Relaxed surfaces of MgSnPt (F-43m)

Miller indices refer to the conventional cell with roughly a = 6.2 Å. A slab's termination, or an adsorbate's site, needn't be the most stable one. Unless it was free, the lattice is the bulk crystal's, which may come from another functional.

A (111) slab (4 Mg, 4 Pt and 4 Sn atoms), relaxed in r2SCAN with the first 6 atoms held:
12
Lattice="4.4527 0 0 -2.2263 3.8561 0 0 0 27.0445" pbc="T T F"
Mg 2.226 1.285 10.796
Pt 0 0 11.704
Sn 0 2.571 12.613
Mg 0 0 14.431
Pt 0 2.571 15.34
Sn 2.226 1.285 16.249
Mg 0 2.571 7.353
Pt 2.226 1.285 8.136
Sn 0 0 8.952
Mg 0 2.571 18.036
Pt 2.226 1.285 18.959
Sn 0 0 19.837

A (110) slab (7 Mg, 7 Pt and 7 Sn atoms), relaxed in r2SCAN:
21
Lattice="4.4527 0 0 0 6.297 0 0 0 27.678" pbc="T T F"
Sn 0 0.029 7.118
Pt 2.226 1.499 7.331
Mg 0 3.056 7.282
Pt 0 4.767 9.327
Sn 2.226 3.172 9.413
Mg 2.226 6.295 9.451
Sn 0 0.004 11.612
Pt 2.226 1.597 11.634
Mg 0 3.175 11.595
Mg 2.226 0.005 13.839
Sn 2.226 3.185 13.839
Pt 0 4.722 13.839
Pt 2.226 1.597 16.044
Sn 0 0.004 16.066
Mg 0 3.175 16.083
Mg 2.226 6.295 18.227
Sn 2.226 3.172 18.265
Pt 0 4.767 18.351
Pt 2.226 1.499 20.347
Mg 0 3.056 20.396
Sn 0 0.029 20.56

A (331) slab (10 Mg, 10 Pt and 10 Sn atoms), relaxed in r2SCAN with the first 12 atoms held:
30
Lattice="4.4527 0 0 2.2263 9.7043 0 0 0 28.044" pbc="T T F"
Mg 4.453 4.086 11.494
Pt 2.226 2.554 11.855
Sn 4.453 1.022 12.216
Mg 2.226 7.661 12.939
Pt 4.453 6.129 13.3
Sn 2.226 4.597 13.661
Mg 2.226 1.532 14.383
Pt 0 0 14.744
Sn 4.453 8.172 15.105
Mg 4.453 5.108 15.828
Pt 2.226 3.575 16.189
Sn 4.453 2.043 16.55
Mg 4.453 2.943 7.417
Pt 2.226 1.439 7.66
Sn 2.226 9.646 7.808
Mg 2.226 6.579 8.674
Pt 4.453 5.085 9.049
Sn 2.226 3.577 9.309
Mg 2.226 0.508 10.083
Pt 2.226 8.699 10.361
Sn 4.453 7.166 10.769
Mg 2.226 8.704 17.263
Pt 4.453 7.183 17.673
Sn 2.226 5.616 17.976
Mg 2.226 2.509 18.655
Pt 4.453 1.023 19.085
Sn 4.453 9.229 19.447
Mg 4.453 6.011 20.087
Pt 2.226 4.457 20.379
Sn 4.453 3.049 20.877

A (211) slab (10 Mg, 10 Pt and 10 Sn atoms), relaxed in r2SCAN with the first 9 atoms held:
30
Lattice="4.4527 0 0 0 10.9067 0 0 0 27.1737" pbc="T T F"
Pt 0 0.909 12.301
Sn 0 3.636 12.301
Mg 0 9.089 12.301
Sn 2.226 0 13.587
Mg 2.226 5.453 13.587
Pt 2.226 8.18 13.587
Mg 0 1.818 14.872
Pt 0 4.544 14.872
Sn 0 7.271 14.872
Mg 0 2.001 7.52
Sn 2.226 3.697 8.409
Pt 2.226 0.978 8.53
Mg 2.226 9.153 8.66
Mg 0 5.445 9.643
Sn 0 10.884 9.722
Pt 0 8.169 9.823
Mg 2.226 1.818 11.029
Pt 2.226 4.521 10.97
Sn 2.226 7.217 11.014
Mg 2.226 9.106 16.126
Pt 2.226 0.893 16.162
Sn 2.226 3.644 16.171
Mg 0 5.47 17.393
Pt 0 8.182 17.429
Sn 0 10.884 17.483
Sn 2.226 7.295 18.643
Mg 2.226 1.87 18.695
Pt 2.226 4.611 18.706
Pt 0 1.158 19.816
Sn 0 3.752 19.965
